Relaxed point defects in V2Mo2O11 (Cc)

Each is one defect in a periodic cell, named by the atoms that it adds and removes. Nearby atoms may have rearranged, and its site needn't be the most stable one. Unless it was free, the lattice is the bulk crystal's, which may come from another functional.

One interstitial Cu atom (CuMo16O88V16, net moment 1 μB), relaxed in r2SCAN with the lattice free:
121
Lattice="-0.0128 -7.3347 -0.0032 8.2509 0.0138 0.0032 4.0966 -10.9839 26.3755" pbc="T T T"
V -0.011 -6.422 -0.005
V 4.146 -6.404 0.037
O 5.724 -6.399 0.024
V 4.153 -2.753 0.04
O 5.731 -2.76 0.031
O 3.728 -4.58 0.382
O 7.855 -4.575 0.362
O 3.752 -0.914 0.382
O 7.846 -0.906 0.378
O 7.799 -6.406 1.949
O 7.808 -2.745 1.944
O 3.656 -6.418 1.951
O 3.659 -2.747 1.959
O 1.66 -8.253 2.278
V 3.236 -8.257 2.256
V 7.412 -8.254 2.283
V 3.27 -4.592 2.314
O 5.822 -4.58 2.318
V 7.399 -4.583 2.277
O 5.837 -8.252 2.372
O 1.692 -4.591 2.356
O 3.65 -8.22 3.995
O 7.892 -8.231 4.018
O 3.725 -4.571 4.027
O 7.812 -4.544 4.022
O 5.748 -8.455 5.787
Mo 4.076 -8.157 5.794
Mo 8.155 -8.052 5.845
O 1.62 -4.791 5.848
Mo 8.199 -4.48 5.841
O 1.585 -7.862 5.943
O 3.993 -6.363 5.878
O 7.548 -6.343 5.876
Mo 4.032 -4.392 5.885
O 5.716 -4.19 5.937
O 3.434 -2.677 5.867
O 8.116 -2.683 5.908
O 3.737 -8.262 7.714
O 7.711 -8.235 7.742
O 3.633 -4.579 7.746
O 7.845 -4.593 7.75
Mo 7.452 -8.431 9.543
Mo 3.296 -8.342 9.477
O 1.625 -8.039 9.457
Mo 7.427 -4.671 9.536
O 5.755 -4.368 9.513
O 3.369 -10.13 9.626
O 8.065 -10.13 9.633
O 5.77 -8.636 9.632
O 3.946 -6.477 9.622
O 1.66 -4.975 9.629
Mo 3.343 -4.77 9.584
O 7.505 -6.461 9.661
O 3.625 -8.242 11.429
O 3.736 -11.912 11.461
O 7.751 -11.896 11.458
O 7.892 -8.242 11.47
O 9.821 -11.892 13.047
V 8.239 -11.887 13.099
V 3.987 -8.226 13.077
O 5.604 -8.232 13.126
V 8.268 -8.219 13.129
V 4.054 -11.891 13.169
O 5.634 -11.892 13.245
O 9.859 -8.218 13.203
O 7.885 -10.053 13.566
O 3.665 -10.044 13.581
O 3.674 -6.416 13.581
O 7.886 -6.394 13.564
O 3.487 -11.899 15.11
O 7.901 -11.893 15.13
O 3.767 -8.231 15.228
O 7.662 -8.224 15.157
Cu 5.691 -8.226 15.324
V 3.155 -13.703 15.507
O 5.88 -13.663 15.544
V 7.539 -13.641 15.544
V 3.162 -10.099 15.51
O 5.891 -10.123 15.547
V 7.55 -10.15 15.546
O 9.827 -9.935 15.493
O 9.833 -6.505 15.492
O 3.59 -13.668 17.167
O 7.884 -13.659 17.199
O 3.599 -10.124 17.17
O 7.894 -10.121 17.203
O 3.932 -8.221 18.947
O 5.734 -13.474 19.011
O 5.744 -10.284 19.013
O 7.614 -8.21 18.972
Mo 4.049 -13.666 19.093
O 3.477 -11.887 19.078
O 8.058 -11.879 19.103
Mo 4.061 -10.073 19.094
O 9.86 -13.953 19.189
Mo 8.18 -13.73 19.17
Mo 8.181 -9.979 19.169
O 9.864 -9.784 19.191
O 3.777 -13.784 20.917
O 3.782 -10.019 20.919
O 7.766 -13.778 20.95
O 7.775 -10.011 20.952
O 9.908 -13.988 22.726
O 9.913 -9.829 22.734
O 3.907 -15.584 22.848
Mo 11.591 -13.79 22.8
O 8.032 -11.912 22.793
O 11.712 -11.902 22.762
Mo 11.594 -10.043 22.804
O 7.575 -15.578 22.874
Mo 7.452 -13.726 22.861
O 5.773 -13.504 22.862
O 5.781 -10.334 22.857
Mo 7.463 -10.134 22.859
O 7.84 -17.425 24.696
O 11.885 -17.424 24.671
O 7.853 -13.714 24.698
O 11.886 -13.701 24.671
O 5.665 -17.41 26.324
O 5.671 -13.731 26.32
V 4.092 -13.734 26.37
